Relaxed surfaces of FePd5 (Cmmm)

Miller indices refer to the conventional cell with roughly a = 3.9 Å, b = 11.6 Å, c = 3.9 Å. A slab's termination, or an adsorbate's site, needn't be the most stable one. Unless it was free, the lattice is the bulk crystal's, which may come from another functional.

A (331) slab (9 Fe and 45 Pd atoms, net moment 47.2 μB), relaxed in r2SCAN:
54
Lattice="6.0721 0 0 -1.2369 12.323 0 0 0 23.6667" pbc="T T F"
Pd 4.499 1.595 7.207
Pd 1.792 5.702 7.214
Pd 1.08 12.031 7.24
Pd 3.646 7.894 7.307
Pd -0.686 9.972 7.252
Fe 0.021 3.781 7.448
Pd 1.749 2.107 8.204
Pd 3.685 4.073 8.269
Pd 5.428 6.131 8.282
Pd 1.126 8.204 8.302
Pd 2.989 10.342 8.285
Fe -1.222 12.287 8.369
Pd 3.675 0.398 9.518
Pd 5.452 2.435 9.54
Pd 1.176 4.479 9.543
Pd 3.066 6.498 9.526
Fe 4.835 8.605 9.452
Pd 0.564 10.612 9.503
Pd 1.145 0.732 10.634
Fe 4.827 4.844 10.629
Pd 0.539 6.892 10.646
Pd 3.047 2.793 10.693
Pd 2.466 8.938 10.675
Pd 4.21 10.995 10.651
Fe 4.835 1.095 11.833
Pd 0.549 3.15 11.847
Pd 4.217 7.256 11.833
Pd -0.101 9.295 11.794
Pd 1.813 11.363 11.819
Pd 2.462 5.217 11.872
Pd 2.453 1.458 13.033
Pd 4.223 3.518 13.016
Pd -0.105 5.575 12.991
Pd 1.822 7.621 13.021
Fe 3.607 9.669 13.038
Pd -0.686 11.72 12.974
Pd -0.076 1.792 14.149
Pd -0.705 8.015 14.14
Pd 1.185 10.034 14.124
Pd 2.982 12.078 14.127
Pd 1.797 3.9 14.163
Fe 3.598 5.908 14.215
Fe 3.584 2.226 15.298
Pd 5.445 4.171 15.381
Pd 1.236 6.309 15.365
Pd 3.006 8.382 15.385
Pd 4.749 10.439 15.397
Pd 1.85 0.082 15.462
Fe 2.341 10.732 16.219
Pd 1.281 2.482 16.427
Pd 3.047 4.541 16.414
Pd 4.788 6.619 16.36
Pd 5.172 0.595 16.459
Pd 0.57 8.811 16.452

A (133) slab (9 Fe and 45 Pd atoms, net moment 46.4 μB), relaxed in r2SCAN:
54
Lattice="8.18 0 0 -0.0833 9.0708 0 0 0 23.7461" pbc="T T F"
Pd 5.299 6.611 7.194
Pd 0.037 6.852 7.215
Pd 1.337 1.969 7.272
Pd 4.106 2.011 7.295
Pd 6.807 2.015 7.269
Fe 2.702 6.555 7.438
Pd 2.61 8.938 8.212
Pd 4.017 4.506 8.268
Pd 6.755 4.541 8.297
Pd 1.321 4.553 8.281
Pd 5.426 9.032 8.332
Fe 0.004 0.051 8.403
Fe 5.445 2.448 9.478
Pd 2.73 2.499 9.545
Pd 8.108 2.476 9.541
Pd 1.293 6.976 9.541
Pd 6.781 7.005 9.548
Pd 4.016 6.951 9.552
Pd 1.333 0.358 10.671
Pd 4.099 0.408 10.711
Pd 6.798 0.387 10.692
Fe 2.677 4.906 10.651
Pd 5.359 4.854 10.663
Pd -0.016 4.955 10.729
Pd 4.048 2.841 11.873
Pd 6.74 2.812 11.871
Pd 1.357 2.869 11.875
Pd 2.6 7.339 11.857
Pd 5.413 7.413 11.889
Fe 8.097 7.376 11.873
Pd 8.113 0.726 13.017
Pd 3.997 5.273 13.035
Pd 2.738 0.827 13.083
Fe 5.42 0.775 13.095
Pd 1.298 5.294 13.054
Pd 6.764 5.323 13.075
Pd -0.011 3.205 14.205
Pd 5.367 3.182 14.201
Pd 1.233 7.747 14.198
Pd 3.997 7.801 14.194
Pd 6.721 7.776 14.205
Fe 2.652 3.233 14.268
Fe 8.093 5.63 15.343
Pd 1.341 1.14 15.449
Pd 2.588 5.72 15.415
Pd 6.776 1.128 15.465
Pd 4.08 1.175 15.478
Pd 5.404 5.814 15.534
Fe 5.311 8.197 16.309
Pd 1.29 3.666 16.477
Pd 3.991 3.67 16.451
Pd 6.76 3.712 16.474
Pd 7.977 7.9 16.531
Pd 2.714 8.141 16.552

A (261) slab (8 Fe and 40 Pd atoms, net moment 41.6 μB), relaxed in r2SCAN with the first 18 atoms held:
48
Lattice="8.18 0 0 -2.7544 8.3024 0 0 0 24.002" pbc="T T F"
Pd 5.438 2.794 10.342
Pd 0.071 2.822 10.424
Fe 2.754 2.808 10.383
Pd 1.377 5.108 11.027
Pd 4.079 5.099 11.003
Pd -1.325 5.116 11.05
Pd 2.684 7.393 11.629
Fe 0 7.407 11.67
Pd 5.496 7.421 11.711
Pd 1.377 1.404 12.314
Pd 4.079 1.396 12.291
Pd 6.855 1.412 12.338
Pd 2.684 3.689 12.917
Fe 0 3.704 12.958
Pd 5.496 3.718 12.999
Pd -1.377 6.003 13.602
Pd 1.325 5.995 13.578
Pd 4.101 6.011 13.625
Pd 4.067 7.94 7.243
Pd -1.34 7.966 7.255
Pd 1.429 7.952 7.261
Pd 0.006 1.932 7.81
Pd 2.824 1.95 7.878
Fe 5.543 1.836 7.979
Pd -1.357 4.157 8.421
Pd 4.098 4.212 8.429
Pd 1.438 4.215 8.466
Fe 2.763 6.489 9.043
Pd 5.451 6.453 9.043
Pd 0.056 6.477 9.101
Pd 6.848 0.471 9.744
Pd 1.431 0.495 9.797
Pd 4.115 0.484 9.762
Pd 2.675 0.003 14.197
Pd 5.501 0.018 14.227
Fe 5.426 8.284 14.284
Pd 1.31 2.334 14.892
Pd 4.084 2.369 14.978
Pd 6.759 2.363 14.982
Fe 5.406 4.646 15.398
Pd -0.069 4.587 15.506
Pd 2.737 4.607 15.58
Pd -1.449 6.858 16.155
Pd 1.333 6.897 16.175
Pd 4.06 6.87 16.194
Fe 5.372 0.781 16.531
Pd -0.095 0.846 16.699
Pd 2.759 0.869 16.768

A (101) slab (8 Fe and 40 Pd atoms, net moment 42 μB), relaxed in r2SCAN:
48
Lattice="5.5131 0 0 0 11.5092 0 0 0 23.9273" pbc="T T F"
Pd 1.343 1.739 7.223
Pd 4.163 1.793 7.232
Pd 4.103 5.755 7.19
Pd 4.163 9.717 7.232
Pd 1.343 9.77 7.223
Fe 1.389 5.755 7.405
Pd 2.755 3.837 8.44
Pd 0.012 3.851 8.414
Pd 0.012 7.658 8.414
Pd 2.755 7.672 8.44
Pd 2.773 0 8.638
Fe 5.512 0 8.555
Fe 4.144 5.755 9.794
Pd 1.395 1.916 9.92
Pd 4.156 1.906 9.93
Pd 1.379 5.755 9.871
Pd 1.395 9.593 9.92
Pd 4.156 9.603 9.93
Pd 0.03 0 11.271
Fe 2.784 0 11.265
Pd 0.032 3.894 11.274
Pd 2.787 3.918 11.277
Pd 0.032 7.615 11.274
Pd 2.787 7.592 11.277
Pd 1.428 1.837 12.651
Pd 4.183 1.861 12.654
Fe 1.431 5.755 12.662
Pd 4.185 5.755 12.656
Pd 4.183 9.649 12.654
Pd 1.428 9.672 12.651
Pd 0.059 3.849 13.998
Pd 2.82 3.839 14.008
Pd 0.059 7.66 13.998
Pd 2.82 7.67 14.008
Fe 0.071 0 14.133
Pd 2.836 0 14.056
Pd 1.442 5.755 15.289
Fe 4.216 5.755 15.372
Pd 1.46 1.918 15.487
Pd 4.203 1.903 15.513
Pd 1.46 9.592 15.487
Pd 4.203 9.606 15.513
Fe 2.825 0 16.522
Pd 0.112 0 16.737
Pd 0.052 3.962 16.695
Pd 2.872 4.016 16.704
Pd 0.052 7.547 16.695
Pd 2.872 7.494 16.704

A (152) slab (8 Fe and 40 Pd atoms, net moment 41.6 μB), relaxed in r2SCAN with the first 18 atoms held:
48
Lattice="7.2281 0 0 0.0489 8.6865 0 0 0 25.169" pbc="T T F"
Pd 4.606 4.317 10.622
Pd 2.064 3.447 10.891
Pd 6.625 2.577 11.065
Fe 4.062 1.706 11.318
Pd 1.499 0.836 11.572
Pd 6.109 8.652 11.746
Pd 3.567 7.782 12.015
Pd 1.025 6.911 12.284
Pd 5.586 6.041 12.458
Fe 3.023 5.171 12.711
Pd 0.46 4.3 12.965
Pd 5.021 3.43 13.139
Pd 2.479 2.56 13.408
Pd 7.165 1.689 13.677
Pd 4.498 0.819 13.851
Fe 1.984 8.635 14.104
Pd 6.649 7.764 14.357
Pd 3.982 6.894 14.531
Pd 4.734 7.777 7.488
Fe 7.269 8.522 7.459
Pd 2.067 6.993 7.644
Pd 6.719 6.028 7.829
Pd 4.196 5.169 8.093
Pd 1.527 4.321 8.304
Fe 6.232 3.488 8.697
Pd 0.995 1.733 8.843
Pd 3.622 2.599 8.777
Pd 5.664 0.949 9.129
Pd 3.109 0.033 9.492
Pd 0.488 7.801 9.741
Fe 5.153 6.914 9.881
Pd 2.607 6.066 10.197
Pd 7.164 5.196 10.376
Pd 1.445 6.025 14.798
Pd 6.11 5.127 15.038
Pd 3.45 4.272 15.212
Fe 0.886 3.424 15.52
Pd 5.598 2.508 15.77
Pd 2.936 1.631 15.925
Pd 0.374 0.735 16.242
Pd 5.094 8.592 16.469
Pd 2.437 7.763 16.637
Fe 7.058 6.841 16.727
Pd 4.535 6.056 17.106
Pd 1.871 5.213 17.319
Pd 6.572 4.359 17.553
Pd 3.977 3.471 17.727
Pd 1.38 2.623 17.861

A (241) slab (7 Fe and 35 Pd atoms, net moment 36.8 μB), relaxed in r2SCAN with the first 16 atoms held:
42
Lattice="7.2281 0 0 3.2149 8.1352 0 0 0 24.4607" pbc="T T F"
Pd 1.524 3.134 10.344
Pd 4.191 3.97 10.642
Pd 6.733 4.855 10.858
Pd 9.275 5.74 11.074
Pd 4.714 6.576 11.372
Fe 7.277 7.453 11.602
Pd 6.625 0.195 11.831
Pd 2.064 1.031 12.129
Pd 4.606 1.916 12.345
Pd 7.148 2.801 12.561
Pd 2.587 3.637 12.859
Fe 5.15 4.514 13.089
Pd 7.713 5.391 13.318
Pd 3.152 6.227 13.616
Pd 5.694 7.112 13.832
Pd 8.236 7.997 14.049
Fe 0.07 0.13 7.462
Pd 2.519 0.857 7.453
Pd 5.224 1.705 7.698
Pd 7.757 2.649 7.888
Pd 3.105 3.495 8.131
Pd 5.75 4.313 8.381
Pd 3.651 6.061 8.745
Fe 8.324 5.153 8.768
Pd 6.306 6.877 9.079
Pd 8.824 7.711 9.274
Pd 0.968 0.532 9.671
Pd 3.646 1.338 9.909
Fe 6.183 2.276 10.069
Pd 0.462 0.731 14.319
Fe 3.025 1.576 14.617
Pd 5.589 2.496 14.753
Pd 8.302 3.315 15.112
Pd 3.612 4.235 15.382
Pd 6.13 5.063 15.591
Pd 8.787 5.924 15.836
Fe 4.111 6.844 15.919
Pd 6.677 7.611 16.295
Pd 6.131 0.31 16.53
Pd 1.471 1.156 16.755
Pd 4.021 2.047 16.907
Pd 6.616 2.894 17.18
